Relaxed crystal structures

LiAg2AlF6 (Fm-3m), relaxed in r2SCAN:
{"group": "Fm-3m", "cell": {"a": 7.623}, "sites": [["Ag", "8c", 0.25, 0.25, 0.25], ["Al", "4a", 0, 0, 0], ["Li", "4b", 0.5, 0.5, 0.5], ["F", "24e", 0.2373, 0, 0]]}

Ag2AlIO6 (Fm-3m), relaxed in r2SCAN:
{"group": "Fm-3m", "cell": {"a": 7.587}, "sites": [["Ag", "8c", 0.25, 0.25, 0.25], ["Al", "4a", 0, 0, 0], ["I", "4b", 0.5, 0.5, 0.5], ["O", "24e", 0.2538, 0, 0]]}

Ag2AlIO6 (R3), relaxed in r2SCAN:
{"group": "R3", "cell": {"a": 5.068, "c": 17.006}, "sites": [["Ag", "3a", 0, 0, 0.358], ["Ag", "3a", 0, 0, 0.6454], ["Al", "3a", 0, 0, 0.1664], ["I", "3a", 0, 0, 0.8383], ["O", "9b", 0.3316, 0.0505, 0.2324], ["O", "9b", 0.6739, 0.9552, 0.7738]]}

Ag2AlBS4 (I-4), relaxed in PBEsol:
{"group": "I-4", "cell": {"a": 5.473, "c": 9.68}, "sites": [["Ag", "2a", 0, 0, 0], ["Ag", "2c", 0, 0.5, 0.25], ["B", "2b", 0, 0, 0.5], ["Al", "2d", 0, 0.5, 0.75], ["S", "8g", 0.3115, 0.2793, 0.1136]]}

Ag2AlBS4 (I-42m), relaxed in r2SCAN:
{"group": "I-42m", "cell": {"a": 4.974, "c": 12.079}, "sites": [["B", "2a", 0, 0, 0], ["Al", "2b", 0, 0, 0.5], ["Ag", "4d", 0, 0.5, 0.25], ["S", "8i", 0.2217, 0.2217, 0.0979]]}

Na2AlBS4 (I-42m), relaxed in r2SCAN:
{"group": "I-42m", "cell": {"a": 4.983, "c": 12.899}, "sites": [["B", "2a", 0, 0, 0], ["Al", "2b", 0, 0, 0.5], ["Na", "4d", 0, 0.5, 0.25], ["S", "8i", 0.2216, 0.2216, 0.0928]]}

Ag2AlBS4 (Pc), relaxed in r2SCAN:
{"group": "Pn", "cell": {"a": 7.749, "b": 6.24, "c": 6.201, "beta": 89.55}, "sites": [["Ag", "2a", 0.628, 0.8164, 0], ["Ag", "2a", 0.872, 0.3426, -0.0133], ["Al", "2a", 0.1292, 0.8085, -0.0154], ["B", "2a", 0.3782, 0.3114, -0.0178], ["S", "2a", 0.0838, 0.8045, 0.3492], ["S", "2a", 0.8959, 0.7073, 0.796], ["S", "2a", 0.1705, 0.1604, 0.8971], ["S", "2a", 0.3622, 0.6094, 0.8926]]}

Ag2AlBS4 (P2221), relaxed in r2SCAN:
{"group": "P222_1", "cell": {"a": 9.604, "b": 5.683, "c": 5.463}, "sites": [["Ag", "2a", 0.886, 0, 0], ["Ag", "2b", 0.6358, 0.5, 0], ["Al", "2a", 0.3566, 0, 0], ["B", "2b", 0.1077, 0.5, 0], ["S", "2c", 0, 0.3308, 0.25], ["S", "2d", 0.5, 0.1989, 0.25], ["S", "4e", 0.2222, 0.2762, 0.8193]]}
